Relaxed structures from a DFT study of C at the coincidence interface of Rh(111) with Ta-terminated WC-type TaN(0001)

They can include metastable forms and reference structures, such as a clean host or a free molecule. Learned potentials proposed many of the starting structures, and made any amorphous part.

A slab (CN39Rh96Ta52, net moment 2.5 μB), relaxed in r2SCAN with the first 42 atoms held:
188
Lattice="10.7495 0 0 -5.3747 9.3093 0 0 0 34.85" pbc="T T F"
N 0.803 2.876 13.643
N 3.677 3.555 13.647
N -1.272 5.027 13.647
N 1.627 5.719 13.626
N 4.501 6.427 13.643
N -0.423 7.855 13.643
N 2.477 8.576 13.647
N 10.725 0.002 13.669
N 2.876 0.699 13.669
N 5.783 1.403 13.678
N 8.663 2.167 13.678
N 6.561 4.279 13.678
N -3.345 7.148 13.669
Ta 4.581 0.181 15.133
Ta 7.5 0.917 15.143
Ta -0.427 1.738 15.133
Ta 2.408 2.373 15.134
Ta 5.281 3.034 15.143
Ta 8.224 3.897 15.143
Ta 0.376 4.587 15.11
Ta 3.234 5.202 15.11
Ta 6.103 5.931 15.133
Ta -1.661 6.716 15.134
Ta 1.272 7.369 15.11
Ta 4.135 8.069 15.134
Ta -3.747 8.822 15.115
Rh 1.627 5.719 17.247
Rh 1.612 1.021 17.314
Rh 0.365 3.272 17.317
Rh 3.107 3.513 17.302
Rh -1.023 5.542 17.302
Rh 4.377 5.85 17.317
Rh 0.139 8.036 17.317
Rh -2.434 8.082 17.314
Rh 2.798 8.104 17.302
Rh 5.704 8.055 17.314
Rh 9.627 0.943 17.37
Rh 4.24 1.18 17.37
Rh 7.139 5.726 17.37
Rh 6.875 1.106 17.512
Rh 8.373 3.261 17.512
Rh 5.757 3.482 17.512
C 5.348 9.3 5.296
Ta -0.439 1.655 6.438
Ta 4.113 8.11 6.437
Ta -3.754 8.824 6.438
Ta 4.557 0.24 6.508
Ta 7.419 0.945 6.52
Ta 2.452 2.374 6.518
Ta 5.349 3.093 6.509
Ta 8.214 3.835 6.509
Ta 0.396 4.546 6.505
Ta 3.272 5.204 6.504
Ta 6.174 5.961 6.519
Ta -1.668 6.655 6.508
Ta 1.19 7.39 6.505
N 2.885 0.716 7.973
N 5.768 1.421 7.97
N 8.638 2.148 7.974
N 0.812 2.865 7.972
N 3.691 3.564 7.967
N 6.586 4.293 7.97
N -1.272 5.012 7.971
N 1.621 5.711 7.967
N 4.523 6.415 7.97
N -3.331 7.136 7.974
N -0.431 7.866 7.971
N 2.44 8.589 7.972
N 5.349 9.301 7.985
Ta 4.524 0.227 9.372
Ta 7.42 0.947 9.374
Ta -0.441 1.664 9.36
Ta 2.454 2.373 9.37
Ta 5.349 3.092 9.375
Ta 8.24 3.812 9.373
Ta 0.383 4.524 9.367
Ta 3.28 5.239 9.365
Ta 6.171 5.959 9.373
Ta -1.682 6.677 9.371
Ta 1.217 7.39 9.367
Ta 4.108 8.105 9.357
Ta -3.745 8.822 9.36
N 2.869 0.701 10.811
N 5.766 1.422 10.814
N 8.658 2.143 10.812
N 0.798 2.853 10.805
N 3.696 3.564 10.806
N 6.584 4.286 10.814
N -1.273 5.005 10.809
N 1.627 5.718 10.799
N 4.519 6.437 10.804
N -3.338 7.154 10.811
N -0.439 7.868 10.808
N 2.461 8.586 10.806
N 5.349 9.303 10.804
Ta -0.438 1.669 12.246
Ta 2.455 2.372 12.246
Ta 0.384 4.529 12.236
Ta 3.279 5.237 12.236
Ta -1.685 6.676 12.247
Ta 1.219 7.391 12.236
Ta 4.111 8.11 12.242
Ta -3.748 8.823 12.247
Ta 4.528 0.224 12.25
Ta 7.424 0.948 12.256
Ta 5.347 3.086 12.257
Ta 8.236 3.815 12.256
Ta 6.167 5.956 12.25
Rh 0.277 0.277 19.592
Rh 2.966 0.302 19.591
Rh 5.604 0.266 19.64
Rh 8.291 0.278 19.634
Rh -1.01 2.58 19.64
Rh 1.669 2.636 19.6
Rh 4.334 2.671 19.633
Rh -2.363 4.901 19.634
Rh 0.315 4.92 19.602
Rh 2.977 4.982 19.601
Rh 5.668 5.005 19.64
Rh -1.061 7.226 19.601
Rh -3.731 7.27 19.591
Rh 1.593 7.257 19.601
Rh 4.278 7.297 19.6
Rh 7.004 2.617 19.703
Rh 0.304 1.827 21.802
Rh 2.98 1.844 21.803
Rh 5.649 1.843 21.83
Rh 8.351 1.83 21.829
Rh -1.04 4.148 21.812
Rh 1.645 4.165 21.799
Rh 4.326 4.193 21.812
Rh 7.012 4.177 21.83
Rh -2.402 6.488 21.803
Rh 0.276 6.484 21.799
Rh 2.968 6.51 21.798
Rh 5.663 6.519 21.802
Rh -3.746 8.823 21.791
Rh -1.08 8.814 21.802
Rh 1.603 8.818 21.812
Rh 4.31 8.826 21.802
Rh 1.635 1.064 24.012
Rh 4.314 1.058 24.011
Rh 7.004 1.061 24.012
Rh 9.702 1.064 24.01
Rh 0.296 3.392 24.007
Rh 2.977 3.394 24.005
Rh 5.66 3.397 24.013
Rh 8.355 3.393 24.013
Rh -1.055 5.718 24.005
Rh 1.631 5.72 23.997
Rh 4.315 5.727 24.007
Rh 7.003 5.728 24.011
Rh -2.402 8.045 24.012
Rh 0.283 8.041 24.007
Rh 2.972 8.048 24.005
Rh 5.662 8.051 24.011
Rh 0.288 0.29 26.194
Rh 2.973 0.288 26.194
Rh 5.66 0.288 26.188
Rh 8.35 0.29 26.186
Rh -1.056 2.617 26.187
Rh 1.633 2.616 26.189
Rh 4.317 2.615 26.186
Rh 7.004 2.617 26.187
Rh -2.403 4.946 26.187
Rh 0.287 4.944 26.187
Rh 2.973 4.945 26.186
Rh 5.659 4.946 26.188
Rh -3.747 7.273 26.194
Rh -1.061 7.27 26.189
Rh 1.628 7.271 26.186
Rh 4.316 7.275 26.189
Rh 0.292 1.843 28.344
Rh 2.98 1.84 28.345
Rh 5.666 1.84 28.341
Rh 8.353 1.842 28.341
Rh -1.053 4.168 28.341
Rh 1.636 4.169 28.34
Rh 4.322 4.169 28.341
Rh 7.007 4.169 28.342
Rh -2.399 6.495 28.345
Rh 0.29 6.494 28.34
Rh 2.977 6.497 28.34
Rh 5.663 6.496 28.344
Rh -3.741 8.824 28.349
Rh -1.053 8.821 28.345
Rh 1.633 8.823 28.341
Rh 4.32 8.826 28.345

A slab (CN39Rh96Ta52, net moment 4.5 μB), relaxed in r2SCAN with the first 42 atoms held:
188
Lattice="10.7495 0 0 -5.3747 9.3093 0 0 0 34.85" pbc="T T F"
N 0.803 2.876 13.643
N 3.677 3.555 13.647
N -1.272 5.027 13.647
N 1.627 5.719 13.626
N 4.501 6.427 13.643
N -0.423 7.855 13.643
N 2.477 8.576 13.647
N 10.725 0.002 13.669
N 2.876 0.699 13.669
N 5.783 1.403 13.678
N 8.663 2.167 13.678
N 6.561 4.279 13.678
N -3.345 7.148 13.669
Ta 4.581 0.181 15.133
Ta 7.5 0.917 15.143
Ta -0.427 1.738 15.133
Ta 2.408 2.373 15.134
Ta 5.281 3.034 15.143
Ta 8.224 3.897 15.143
Ta 0.376 4.587 15.11
Ta 3.234 5.202 15.11
Ta 6.103 5.931 15.133
Ta -1.661 6.716 15.134
Ta 1.272 7.369 15.11
Ta 4.135 8.069 15.134
Ta -3.747 8.822 15.115
Rh 1.627 5.719 17.247
Rh 1.612 1.021 17.314
Rh 0.365 3.272 17.317
Rh 3.107 3.513 17.302
Rh -1.023 5.542 17.302
Rh 4.377 5.85 17.317
Rh 0.139 8.036 17.317
Rh -2.434 8.082 17.314
Rh 2.798 8.104 17.302
Rh 5.704 8.055 17.314
Rh 9.627 0.943 17.37
Rh 4.24 1.18 17.37
Rh 7.139 5.726 17.37
Rh 6.875 1.106 17.512
Rh 8.373 3.261 17.512
Rh 5.757 3.482 17.512
Ta 4.521 0.229 6.504
Ta 7.415 0.946 6.505
Ta -0.44 1.661 6.504
Ta 2.454 2.376 6.503
Ta 5.349 3.093 6.505
Ta 8.241 3.809 6.505
Ta 0.386 4.525 6.5
Ta 3.281 5.241 6.5
Ta 6.175 5.957 6.504
Ta -1.681 6.674 6.503
Ta 1.214 7.391 6.5
Ta 4.108 8.107 6.503
Ta -3.748 8.822 6.505
N 2.868 0.705 7.97
N 5.762 1.422 7.971
N 8.656 2.139 7.971
N 0.8 2.854 7.968
N 3.695 3.569 7.968
N 6.588 4.287 7.971
N -1.269 5.003 7.968
N 1.627 5.719 7.964
N 4.522 6.436 7.968
N -3.335 7.152 7.97
N -0.441 7.868 7.968
N 2.455 8.585 7.968
N 5.349 9.301 7.97
Ta 4.522 0.228 9.37
Ta 7.417 0.946 9.371
Ta -0.44 1.663 9.37
Ta 2.455 2.376 9.367
Ta 5.348 3.092 9.371
Ta 8.241 3.81 9.371
Ta 0.386 4.526 9.363
Ta 3.281 5.241 9.363
Ta 6.174 5.958 9.37
Ta -1.682 6.674 9.367
Ta 1.215 7.391 9.363
Ta 4.109 8.107 9.367
Ta -3.748 8.822 9.37
N 2.87 0.704 10.811
N 5.765 1.421 10.812
N 8.655 2.143 10.812
N 0.8 2.855 10.804
N 3.696 3.566 10.805
N 6.585 4.285 10.812
N -1.272 5.005 10.805
N 1.627 5.719 10.796
N 4.521 6.435 10.804
N -3.337 7.151 10.811
N -0.44 7.867 10.804
N 2.458 8.588 10.805
N 5.349 9.303 10.81
Ta -0.439 1.67 12.25
Ta 2.456 2.373 12.246
Ta 0.384 4.53 12.235
Ta 3.279 5.237 12.235
Ta -1.685 6.675 12.246
Ta 1.219 7.391 12.235
Ta 4.111 8.11 12.246
Ta 4.528 0.224 12.25
Ta 7.423 0.948 12.256
Ta 5.347 3.086 12.256
Ta 8.236 3.815 12.256
Ta 6.167 5.955 12.25
Ta -3.748 8.822 12.251
Rh 0.278 0.277 19.593
Rh 2.967 0.302 19.591
Rh 5.607 0.268 19.644
Rh 8.29 0.28 19.637
Rh -1.01 2.58 19.639
Rh 1.67 2.637 19.598
Rh 4.335 2.672 19.632
Rh -2.364 4.901 19.635
Rh 0.315 4.92 19.599
Rh 2.977 4.983 19.598
Rh 5.668 5.005 19.641
Rh -1.061 7.227 19.602
Rh -3.731 7.271 19.591
Rh 1.592 7.258 19.6
Rh 4.279 7.298 19.6
Rh 7.003 2.615 19.706
Rh 0.307 1.828 21.801
Rh 2.978 1.846 21.802
Rh 5.646 1.846 21.831
Rh 8.354 1.832 21.83
Rh -1.038 4.151 21.811
Rh 1.646 4.166 21.797
Rh 4.325 4.196 21.811
Rh 7.012 4.182 21.83
Rh -2.401 6.489 21.804
Rh 0.276 6.482 21.798
Rh 2.969 6.508 21.797
Rh 5.664 6.519 21.803
Rh -3.745 8.823 21.793
Rh -1.082 8.812 21.803
Rh 1.604 8.816 21.812
Rh 4.314 8.825 21.803
Rh 1.635 1.065 24.014
Rh 4.317 1.064 24.004
Rh 7.005 1.063 24.018
Rh 9.7 1.069 24.005
Rh 0.297 3.393 24.007
Rh 2.978 3.395 24.006
Rh 5.658 3.393 24.006
Rh 8.358 3.388 24.006
Rh -1.054 5.718 24.007
Rh 1.632 5.721 23.998
Rh 4.315 5.728 24.009
Rh 7.004 5.723 24.011
Rh -2.398 8.048 24.012
Rh 0.29 8.042 24
Rh 2.968 8.05 23.998
Rh 5.658 8.054 24.012
Rh 0.292 0.282 26.198
Rh 2.971 0.28 26.198
Rh 5.657 0.287 26.18
Rh 8.355 0.288 26.179
Rh -1.052 2.62 26.185
Rh 1.634 2.613 26.189
Rh 4.315 2.617 26.184
Rh 7.005 2.623 26.179
Rh 0.284 4.947 26.187
Rh 2.978 4.948 26.186
Rh -2.408 4.955 26.191
Rh 5.667 4.953 26.192
Rh -3.745 7.275 26.18
Rh -1.067 7.274 26.193
Rh 1.629 7.269 26.184
Rh 4.327 7.277 26.194
Rh 5.666 1.841 28.337
Rh 8.352 1.843 28.336
Rh 7.008 4.111 28.333
Rh -1.044 4.154 28.349
Rh 1.637 4.17 28.338
Rh 4.315 4.155 28.348
Rh 0.309 6.494 28.348
Rh 2.961 6.5 28.347
Rh 1.635 8.825 28.336
Rh -1 8.851 28.336
Rh 4.272 8.858 28.337
Rh 0.283 1.859 28.353
Rh 2.99 1.858 28.354
Rh -2.326 6.456 28.42
Rh 5.594 6.457 28.419
Rh -3.739 8.907 28.423
C -3.741 7.273 29.351

A slab (CN39Rh96Ta52, net moment 3.3 μB), relaxed in r2SCAN with the first 42 atoms held:
188
Lattice="10.7495 0 0 -5.3747 9.3093 0 0 0 34.85" pbc="T T F"
N 0.803 2.876 13.643
N 3.677 3.555 13.647
N -1.272 5.027 13.647
N 1.627 5.719 13.626
N 4.501 6.427 13.643
N -0.423 7.855 13.643
N 2.477 8.576 13.647
N 10.725 0.002 13.669
N 2.876 0.699 13.669
N 5.783 1.403 13.678
N 8.663 2.167 13.678
N 6.561 4.279 13.678
N -3.345 7.148 13.669
Ta 4.581 0.181 15.133
Ta 7.5 0.917 15.143
Ta -0.427 1.738 15.133
Ta 2.408 2.373 15.134
Ta 5.281 3.034 15.143
Ta 8.224 3.897 15.143
Ta 0.376 4.587 15.11
Ta 3.234 5.202 15.11
Ta 6.103 5.931 15.133
Ta -1.661 6.716 15.134
Ta 1.272 7.369 15.11
Ta 4.135 8.069 15.134
Ta -3.747 8.822 15.115
Rh 1.627 5.719 17.247
Rh 1.612 1.021 17.314
Rh 0.365 3.272 17.317
Rh 3.107 3.513 17.302
Rh -1.023 5.542 17.302
Rh 4.377 5.85 17.317
Rh 0.139 8.036 17.317
Rh -2.434 8.082 17.314
Rh 2.798 8.104 17.302
Rh 5.704 8.055 17.314
Rh 9.627 0.943 17.37
Rh 4.24 1.18 17.37
Rh 7.139 5.726 17.37
Rh 6.875 1.106 17.512
Rh 8.373 3.261 17.512
Rh 5.757 3.482 17.512
Ta 4.521 0.229 6.504
Ta 7.415 0.946 6.505
Ta -0.44 1.661 6.504
Ta 2.454 2.376 6.503
Ta 5.349 3.093 6.505
Ta 8.241 3.809 6.505
Ta 0.386 4.525 6.5
Ta 3.281 5.241 6.5
Ta 6.175 5.957 6.504
Ta -1.681 6.674 6.503
Ta 1.214 7.391 6.5
Ta 4.108 8.107 6.503
Ta -3.748 8.822 6.505
N 2.868 0.705 7.97
N 5.762 1.422 7.971
N 8.656 2.139 7.971
N 0.8 2.854 7.968
N 3.695 3.569 7.968
N 6.588 4.287 7.971
N -1.269 5.003 7.968
N 1.627 5.719 7.964
N 4.522 6.436 7.968
N -3.335 7.152 7.97
N -0.441 7.868 7.968
N 2.455 8.585 7.968
N 5.349 9.301 7.97
Ta 4.522 0.228 9.37
Ta 7.417 0.946 9.371
Ta -0.44 1.663 9.37
Ta 2.455 2.376 9.367
Ta 5.348 3.092 9.371
Ta 8.241 3.81 9.371
Ta 0.386 4.526 9.363
Ta 3.281 5.241 9.363
Ta 6.174 5.958 9.37
Ta -1.682 6.674 9.367
Ta 1.215 7.391 9.363
Ta 4.109 8.107 9.367
Ta -3.748 8.822 9.37
N 2.87 0.704 10.811
N 5.765 1.421 10.812
N 8.655 2.143 10.812
N 0.8 2.855 10.804
N 3.696 3.566 10.805
N 6.585 4.285 10.812
N -1.272 5.005 10.805
N 1.627 5.719 10.796
N 4.521 6.435 10.804
N -3.337 7.151 10.811
N -0.44 7.867 10.804
N 2.458 8.588 10.805
N 5.349 9.303 10.811
Ta 2.456 2.373 12.246
Ta 0.384 4.53 12.235
Ta 3.279 5.237 12.235
Ta -1.685 6.675 12.246
Ta 1.219 7.391 12.235
Ta 4.111 8.11 12.246
Ta 4.528 0.224 12.25
Ta 7.423 0.948 12.256
Ta -0.439 1.67 12.25
Ta 5.347 3.086 12.256
Ta 8.236 3.815 12.256
Ta 6.167 5.955 12.25
Ta -3.748 8.822 12.251
Rh 0.276 0.275 19.595
Rh 2.963 0.3 19.594
Rh 5.601 0.264 19.639
Rh 8.288 0.276 19.633
Rh -1.012 2.578 19.639
Rh 1.667 2.636 19.601
Rh 4.331 2.67 19.633
Rh -2.366 4.899 19.633
Rh 0.313 4.919 19.602
Rh 2.974 4.981 19.601
Rh 5.664 5.004 19.639
Rh -1.063 7.224 19.601
Rh -3.734 7.271 19.595
Rh 1.59 7.255 19.601
Rh 4.275 7.295 19.601
Rh 7 2.615 19.702
Rh 0.298 1.831 21.803
Rh 2.979 1.849 21.803
Rh 5.646 1.842 21.828
Rh 8.346 1.829 21.827
Rh -1.044 4.146 21.811
Rh 1.641 4.167 21.802
Rh 4.322 4.191 21.811
Rh 7.008 4.173 21.828
Rh -2.402 6.48 21.803
Rh 0.275 6.48 21.802
Rh 2.96 6.506 21.802
Rh 5.654 6.511 21.801
Rh -3.75 8.821 21.794
Rh -1.077 8.81 21.802
Rh 1.599 8.816 21.811
Rh 4.299 8.823 21.803
Rh 1.631 1.054 23.993
Rh 4.309 1.055 24.01
Rh 6.999 1.057 24.012
Rh 9.698 1.061 24.008
Rh 0.294 3.387 24.012
Rh 2.97 3.388 24.008
Rh 5.654 3.395 24.013
Rh 8.352 3.391 24.012
Rh -1.061 5.719 24.01
Rh 1.626 5.717 24.008
Rh 4.311 5.728 24.011
Rh 6.999 5.725 24.009
Rh -2.413 8.045 23.994
Rh 0.275 8.036 24.011
Rh 2.971 8.044 24.009
Rh 5.664 8.052 23.992
Rh 0.286 0.284 26.182
Rh 2.965 0.284 26.183
Rh 5.653 0.279 26.183
Rh 8.346 0.281 26.185
Rh -1.054 2.615 26.183
Rh 1.628 2.618 26.193
Rh 4.306 2.615 26.184
Rh 7.001 2.614 26.176
Rh -2.403 4.947 26.183
Rh 0.288 4.943 26.198
Rh 2.962 4.946 26.196
Rh 5.649 4.947 26.185
Rh -3.752 7.273 26.183
Rh -1.06 7.264 26.194
Rh 1.624 7.261 26.196
Rh 4.307 7.269 26.192
Rh 0.281 1.83 28.34
Rh 2.979 1.829 28.344
Rh 5.658 1.835 28.336
Rh 8.35 1.838 28.336
Rh -1.114 4.134 28.34
Rh 4.37 4.133 28.341
Rh 7.002 4.168 28.336
Rh -2.414 6.492 28.342
Rh 5.668 6.492 28.341
Rh -3.746 8.82 28.337
Rh -1.063 8.826 28.34
Rh 4.32 8.832 28.343
Rh 1.628 8.884 28.341
Rh 1.629 4.064 28.471
Rh 0.198 6.541 28.474
Rh 3.06 6.546 28.469
C 1.634 5.716 29.346

A slab (CN39Rh96Ta52, net moment 8.4 μB), relaxed in r2SCAN with the first 42 atoms held:
188
Lattice="10.7495 0 0 -5.3747 9.3093 0 0 0 34.85" pbc="T T F"
N 0.803 2.876 13.643
N 3.677 3.555 13.647
N -1.272 5.027 13.647
N 1.627 5.719 13.626
N 4.501 6.427 13.643
N -0.423 7.855 13.643
N 2.477 8.576 13.647
N 10.725 0.002 13.669
N 2.876 0.699 13.669
N 5.783 1.403 13.678
N 8.663 2.167 13.678
N 6.561 4.279 13.678
N -3.345 7.148 13.669
Ta 4.581 0.181 15.133
Ta 7.5 0.917 15.143
Ta -0.427 1.738 15.133
Ta 2.408 2.373 15.134
Ta 5.281 3.034 15.143
Ta 8.224 3.897 15.143
Ta 0.376 4.587 15.11
Ta 3.234 5.202 15.11
Ta 6.103 5.931 15.133
Ta -1.661 6.716 15.134
Ta 1.272 7.369 15.11
Ta 4.135 8.069 15.134
Ta -3.747 8.822 15.115
Rh 1.627 5.719 17.247
Rh 1.612 1.021 17.314
Rh 0.365 3.272 17.317
Rh 3.107 3.513 17.302
Rh -1.023 5.542 17.302
Rh 4.377 5.85 17.317
Rh 0.139 8.036 17.317
Rh -2.434 8.082 17.314
Rh 2.798 8.104 17.302
Rh 5.704 8.055 17.314
Rh 9.627 0.943 17.37
Rh 4.24 1.18 17.37
Rh 7.139 5.726 17.37
Rh 6.875 1.106 17.512
Rh 8.373 3.261 17.512
Rh 5.757 3.482 17.512
Ta 4.521 0.229 6.504
Ta 7.415 0.946 6.505
Ta -0.44 1.661 6.504
Ta 2.454 2.376 6.503
Ta 5.349 3.093 6.505
Ta 8.241 3.809 6.505
Ta 0.386 4.525 6.5
Ta 3.281 5.241 6.5
Ta 6.175 5.957 6.504
Ta -1.681 6.674 6.503
Ta 1.214 7.391 6.5
Ta 4.108 8.107 6.503
Ta -3.748 8.822 6.505
N 2.868 0.705 7.97
N 5.762 1.422 7.971
N 8.656 2.139 7.971
N 0.8 2.854 7.968
N 3.695 3.569 7.968
N 6.588 4.287 7.971
N -1.269 5.003 7.968
N 1.627 5.719 7.964
N 4.522 6.436 7.968
N -3.335 7.152 7.97
N -0.441 7.868 7.968
N 2.455 8.585 7.968
N 5.349 9.3 7.97
Ta 4.522 0.228 9.37
Ta 7.417 0.946 9.371
Ta -0.44 1.663 9.37
Ta 2.455 2.376 9.367
Ta 5.348 3.092 9.371
Ta 8.241 3.81 9.371
Ta 0.386 4.526 9.363
Ta 3.281 5.241 9.363
Ta 6.174 5.957 9.37
Ta -1.682 6.674 9.367
Ta 1.215 7.391 9.363
Ta 4.109 8.107 9.367
Ta -3.748 8.822 9.37
N 2.87 0.704 10.811
N 5.765 1.421 10.812
N 8.655 2.143 10.812
N 0.8 2.855 10.804
N 3.696 3.566 10.805
N 6.585 4.285 10.812
N -1.272 5.005 10.805
N 1.627 5.719 10.796
N 4.521 6.435 10.804
N -3.337 7.151 10.811
N -0.44 7.867 10.804
N 2.458 8.588 10.805
N 5.349 9.303 10.81
Ta -0.439 1.67 12.25
Ta 2.456 2.373 12.246
Ta 0.384 4.53 12.235
Ta 3.279 5.237 12.235
Ta -1.685 6.675 12.246
Ta 1.219 7.391 12.235
Ta 4.111 8.11 12.246
Ta 4.528 0.224 12.25
Ta 7.423 0.948 12.256
Ta 5.347 3.086 12.256
Ta 8.236 3.815 12.256
Ta 6.167 5.955 12.25
Ta -3.748 8.822 12.251
Rh 0.276 0.278 19.592
Rh 2.966 0.302 19.593
Rh 5.604 0.266 19.642
Rh 8.291 0.279 19.634
Rh -1.011 2.58 19.64
Rh 1.668 2.635 19.6
Rh 4.334 2.67 19.634
Rh -2.364 4.9 19.635
Rh 0.314 4.92 19.601
Rh 2.976 4.982 19.599
Rh 5.668 5.005 19.639
Rh -1.061 7.226 19.603
Rh -3.73 7.271 19.593
Rh 1.592 7.257 19.602
Rh 4.278 7.297 19.598
Rh 7.004 2.616 19.704
Rh 0.302 1.827 21.804
Rh 2.977 1.845 21.804
Rh 5.649 1.844 21.831
Rh 8.351 1.83 21.831
Rh -1.041 4.147 21.814
Rh 1.643 4.164 21.797
Rh 4.325 4.191 21.808
Rh 7.013 4.175 21.829
Rh -2.403 6.487 21.805
Rh 0.275 6.481 21.8
Rh 2.966 6.511 21.795
Rh 5.663 6.519 21.798
Rh -3.748 8.823 21.794
Rh -1.081 8.813 21.805
Rh 1.603 8.818 21.814
Rh 4.309 8.828 21.8
Rh 1.632 1.065 24.013
Rh 4.313 1.054 24.012
Rh 7.005 1.062 24.013
Rh 9.701 1.064 24.011
Rh 0.296 3.392 24.007
Rh 2.981 3.387 24.001
Rh 5.655 3.389 24.01
Rh 8.354 3.392 24.013
Rh -1.056 5.715 24.006
Rh 1.627 5.727 23.993
Rh 4.315 5.728 23.975
Rh 7.006 5.734 24.007
Rh -2.401 8.046 24.014
Rh 0.279 8.041 24.008
Rh 2.963 8.048 24
Rh 5.669 8.05 24.008
Rh 0.288 0.29 26.204
Rh 2.974 0.286 26.196
Rh 5.658 0.287 26.188
Rh 8.349 0.289 26.196
Rh -1.055 2.617 26.186
Rh 1.634 2.615 26.2
Rh 4.316 2.594 26.197
Rh 7.004 2.616 26.196
Rh -2.402 4.946 26.196
Rh 0.287 4.944 26.197
Rh 2.932 4.921 26.166
Rh 5.702 4.921 26.169
Rh -3.73 7.282 26.205
Rh -1.061 7.271 26.191
Rh 1.611 7.28 26.196
Rh 4.316 7.322 26.169
C 4.32 5.721 27.462
Rh 0.273 6.491 28.349
Rh 1.627 8.84 28.35
Rh 0.292 1.844 28.355
Rh 2.968 1.827 28.355
Rh 5.678 1.827 28.351
Rh 8.354 1.841 28.352
Rh 1.595 4.144 28.373
Rh 7.051 4.142 28.375
Rh -1.053 4.167 28.352
Rh -2.381 6.488 28.355
Rh -3.737 8.842 28.359
Rh -1.054 8.82 28.351
Rh 4.32 8.873 28.378
Rh 4.325 4.067 28.52
Rh 2.89 6.548 28.518
Rh 5.751 6.545 28.523
